Relaxed point defects in HfZr3C2 (P-3m1)

Each is one defect in a periodic cell, named by the atoms that it adds and removes. Nearby atoms may have rearranged, and its site needn't be the most stable one. Unless it was free, the lattice is the bulk crystal's, which may come from another functional.

S in place of one C atom (C23Hf12SZr36), relaxed in r2SCAN:
72
Lattice="0 0 -10.8415 0 -11.467 0 -9.9307 5.7335 0" pbc="T T T"
Zr -3.324 -7.642 -9.557
Hf 0 -7.645 -9.61
Zr -4.956 -4.767 -9.557
Zr -1.651 -4.792 -9.557
Zr -6.606 -1.908 -9.557
Hf -3.31 -1.911 -9.61
Zr -8.28 0.942 -9.557
Zr -4.975 0.966 -9.557
Hf -6.621 3.822 -9.61
Zr -8.158 -4.71 -9.471
Zr 0 -2.047 -9.471
Zr -1.773 1.024 -9.471
Zr 0 -9.556 -6.707
Zr -4.969 -6.687 -6.702
Zr -1.655 -6.693 -6.702
Hf -6.616 -3.82 -6.659
Zr -3.307 -3.82 -6.702
Hf 0 -3.827 -6.659
Zr -8.276 -0.959 -6.702
Zr -4.962 -0.954 -6.702
Zr -1.655 -0.956 -6.707
Zr -6.624 1.913 -6.702
Hf -3.315 1.914 -6.659
Zr -8.275 4.778 -6.707
C -1.656 -8.599 -5.421
C -6.619 -5.734 -5.421
C -3.31 -5.734 -5.421
C 0 -5.734 -5.421
C -8.275 -2.866 -5.421
C -4.965 -2.867 -5.421
C -1.656 -2.868 -5.421
C -6.62 0 -5.421
C -3.311 0 -5.421
C 0 0 -5.421
C -8.275 2.866 -5.421
C -4.965 2.867 -5.421
Hf 0 -7.64 -4.183
Hf -3.315 -1.914 -4.183
Hf -6.616 3.82 -4.183
Zr -3.307 -7.647 -4.139
Zr -8.275 -4.778 -4.135
Zr -4.969 -4.78 -4.139
Zr -1.655 -4.774 -4.139
Zr -6.624 -1.913 -4.139
Zr 0 -1.911 -4.135
Zr -8.276 0.959 -4.139
Zr -4.962 0.954 -4.139
Zr -1.655 0.956 -4.135
Zr 0 -9.42 -1.371
Zr -1.773 -1.024 -1.371
Zr -8.158 4.71 -1.371
Zr -4.956 -6.7 -1.285
Zr -1.651 -6.675 -1.285
Zr -3.324 -3.825 -1.285
Zr -4.975 -0.966 -1.285
Zr -8.28 -0.942 -1.285
Zr -6.606 1.908 -1.285
Hf -6.621 -3.822 -1.231
Hf 0 -3.822 -1.231
Hf -3.31 1.911 -1.231
C -1.661 -8.59 0
C -6.608 -5.734 0
C -3.31 -5.734 0
C 0 -5.734 0
C -8.27 -2.856 0
C -4.965 -2.867 0
C -1.661 -2.877 0
C -6.62 0 0
C -3.322 0 0
S 0 0 0
C -8.27 2.856 0
C -4.965 2.867 0
